Relaxed structures: Im-3m Na(100) on Pm-3m MgAg(100)

5 cells of Na(100) on 8 of MgAg(100), with [012] along [011]; the film is strained by −0.7% and −0.7% in the plane and +1.4% along its normal. The learned potential PET-MAD placed the film on the substrate, for up to three pairs of terminations. DFT then relaxed up to 6 Å on each side of the interface, with the rest of the substrate held and the rest of the film rigid, and the same atoms of each slab alone.

The interface (Ag32Mg32Na30), relaxed in r2SCAN+rVV10:
94
Lattice="6.5716 6.5716 0 -6.5716 6.5716 0 0 0 38.4" pbc="T T F"
Mg -0.001 0 7.51
Mg -3.286 3.285 7.51
Mg -0.001 3.285 7.51
Mg 3.285 3.285 7.51
Mg -3.286 6.571 7.51
Mg -0.001 6.571 7.51
Mg 3.285 6.571 7.51
Mg -0.001 9.857 7.51
Ag -1.643 1.644 9.056
Ag 1.643 1.644 9.056
Ag -4.929 4.93 9.056
Ag -1.643 4.93 9.056
Ag 1.643 4.93 9.056
Ag 4.929 4.93 9.056
Ag -1.643 8.215 9.056
Ag 1.643 8.215 9.056
Mg 0 0 10.724
Mg -3.286 3.285 10.724
Mg 0 3.285 10.724
Mg 3.286 3.285 10.724
Mg -3.285 6.571 10.724
Mg 0 6.571 10.724
Mg 3.286 6.571 10.724
Mg 0 9.857 10.724
Ag -1.643 1.643 12.323
Ag 1.643 1.643 12.323
Ag -4.929 4.929 12.323
Ag -1.643 4.929 12.323
Ag 1.643 4.929 12.323
Ag 4.929 4.929 12.323
Ag -1.643 8.214 12.323
Ag 1.643 8.214 12.323
Mg 0 0 13.966
Mg -3.286 3.286 13.966
Mg 0 3.286 13.966
Mg 3.286 3.286 13.966
Mg -3.286 6.572 13.966
Mg 0 6.572 13.966
Mg 3.286 6.572 13.966
Mg 0 9.857 13.966
Ag -1.647 1.653 15.59
Ag -4.925 4.925 15.596
Ag -1.647 4.922 15.596
Ag 1.645 4.928 15.598
Ag -4.926 8.216 15.59
Ag -1.648 8.221 15.594
Ag 1.65 8.216 15.592
Ag -1.644 11.49 15.597
Mg -0.005 0.006 17.207
Mg 0.002 3.283 17.229
Mg 3.276 3.281 17.242
Mg -3.283 6.571 17.227
Mg -0.007 6.579 17.219
Mg 3.297 6.576 17.224
Mg 0.011 9.847 17.237
Mg 3.283 9.858 17.249
Ag 1.606 1.612 18.834
Ag -1.611 1.655 18.841
Ag -1.639 4.913 18.825
Ag 1.62 4.938 18.796
Ag 4.947 4.948 18.784
Ag -4.926 4.978 18.816
Ag -1.667 8.196 18.814
Ag 1.674 8.185 18.82
Na 0.025 9.874 20.72
Na 3.252 3.303 20.784
Na -0.022 6.545 20.791
Na 3.325 6.54 20.834
Na -3.259 3.311 20.921
Na -3.309 6.559 20.943
Na 0.043 3.289 21.006
Na 6.533 6.569 20.961
Na 1.577 7.899 23.436
Na -1.591 8.721 23.444
Na 0.948 11.164 23.951
Na -1.131 5.351 24.114
Na -4.816 7.866 24.184
Na 4.798 8.343 24.185
Na 2.975 4.823 24.294
Na 0.461 3.369 26.602
Na -3.482 4.683 26.602
Na 5.718 5.997 26.602
Na 1.775 7.311 26.602
Na -2.168 8.626 26.602
Na 3.081 4.672 28.708
Na -0.862 5.987 28.708
Na -4.805 7.301 28.708
Na 4.395 8.615 28.708
Na 0.452 9.93 28.708
Na 0.455 3.361 30.845
Na -3.488 4.676 30.845
Na 5.712 5.99 30.845
Na 1.769 7.304 30.845
Na -2.174 8.619 30.845

The strained slab of Im-3m Na(100) alone (Na30), relaxed in r2SCAN+rVV10:
30
Lattice="6.5716 6.5716 0 -6.5716 6.5716 0 0 0 24" pbc="T T F"
Na 3.117 4.694 6.697
Na -0.822 6.014 6.686
Na -4.758 7.325 6.696
Na 4.431 8.643 6.687
Na 0.486 9.953 6.684
Na 0.477 3.378 8.871
Na -3.459 4.697 8.872
Na 5.741 6.01 8.873
Na 1.798 7.324 8.873
Na -2.138 8.639 8.878
Na 3.105 4.694 10.964
Na -0.834 6.005 10.97
Na -4.778 7.324 10.966
Na 4.417 8.638 10.964
Na 0.485 9.952 10.97
Na 0.479 3.378 13.072
Na -3.465 4.692 13.072
Na 5.736 6.006 13.072
Na 1.793 7.32 13.072
Na -2.15 8.635 13.072
Na 3.099 4.681 15.179
Na -0.844 5.996 15.179
Na -4.787 7.31 15.179
Na 4.413 8.624 15.179
Na 0.47 9.939 15.179
Na 0.472 3.37 17.316
Na -3.471 4.685 17.316
Na 5.729 5.999 17.316
Na 1.787 7.313 17.316
Na -2.156 8.628 17.316

The interface (Ag32Mg32Na30), relaxed in r2SCAN+rVV10:
94
Lattice="6.5716 6.5716 0 -6.5716 6.5716 0 0 0 38.4" pbc="T T F"
Ag 1.641 1.643 6.999
Ag -1.645 4.929 6.999
Ag 1.641 4.929 6.999
Ag 4.927 4.929 6.999
Ag -1.645 8.215 6.999
Ag 1.641 8.215 6.999
Ag 4.927 8.215 6.999
Ag 1.641 11.501 6.999
Mg -0.001 3.285 8.545
Mg 3.284 3.285 8.545
Mg -3.287 6.571 8.545
Mg -0.001 6.571 8.545
Mg 3.284 6.571 8.545
Mg 6.57 6.571 8.545
Mg -0.001 9.857 8.545
Mg 3.284 9.857 8.545
Ag -1.645 1.644 10.209
Ag 1.641 1.644 10.209
Ag -4.93 4.93 10.209
Ag -1.644 4.93 10.209
Ag 1.641 4.93 10.209
Ag 4.927 4.93 10.209
Ag -1.644 8.215 10.209
Ag 1.641 8.215 10.209
Mg 0 0 11.825
Mg -3.286 3.286 11.825
Mg 0 3.286 11.825
Mg 3.286 3.286 11.825
Mg -3.286 6.572 11.825
Mg 0 6.572 11.825
Mg 3.286 6.572 11.825
Mg 0 9.857 11.825
Ag -1.643 1.643 13.468
Ag 1.643 1.643 13.468
Ag -4.929 4.929 13.468
Ag -1.643 4.929 13.468
Ag 1.643 4.929 13.468
Ag 4.929 4.929 13.468
Ag -1.643 8.214 13.468
Ag 1.643 8.214 13.468
Mg 0.002 3.293 15.041
Mg 3.316 3.316 15.104
Mg -3.289 6.58 15.086
Mg -0.03 6.599 15.1
Mg 3.29 6.567 15.087
Mg 3.255 9.827 15.096
Mg 0.004 9.851 15.123
Mg 0.03 13.111 15.098
Ag -1.708 4.928 16.665
Ag 1.637 4.989 16.681
Ag -4.88 8.236 16.673
Ag 4.949 8.16 16.658
Ag 1.587 8.186 16.8
Ag -1.651 8.275 16.808
Ag 1.651 11.447 16.795
Ag -1.576 11.493 16.806
Mg -0.018 3.304 18.09
Mg -3.295 6.578 18.312
Mg 3.314 6.568 18.308
Mg 3.372 9.754 18.329
Mg 3.193 3.381 18.384
Mg -0.103 6.48 18.372
Mg -6.475 6.664 18.353
Mg 0.022 9.848 18.53
Na -4.226 4.741 20.942
Na 5.143 5.486 20.938
Na 1.567 7.565 20.932
Na -2.192 8.325 20.943
Na 0.253 3.032 21.07
Na -1.135 5.739 22.862
Na 4.108 8.516 22.945
Na 2.675 4.503 22.983
Na -5.175 7.151 23.052
Na 0.1 9.798 23.189
Na -3.788 4.538 25.129
Na 5.327 5.864 25.137
Na 1.442 7.133 25.117
Na -2.533 8.425 25.11
Na 0.108 3.204 25.17
Na 2.739 4.518 27.199
Na -1.204 5.832 27.199
Na -5.147 7.146 27.199
Na 4.053 8.461 27.199
Na 0.11 9.775 27.199
Na 0.102 3.193 29.305
Na -3.841 4.507 29.305
Na 5.359 5.822 29.305
Na 1.416 7.136 29.305
Na -2.527 8.45 29.305
Na 2.733 4.511 31.442
Na -1.21 5.825 31.442
Na -5.153 7.139 31.442
Na 4.047 8.454 31.442
Na 0.104 9.768 31.442
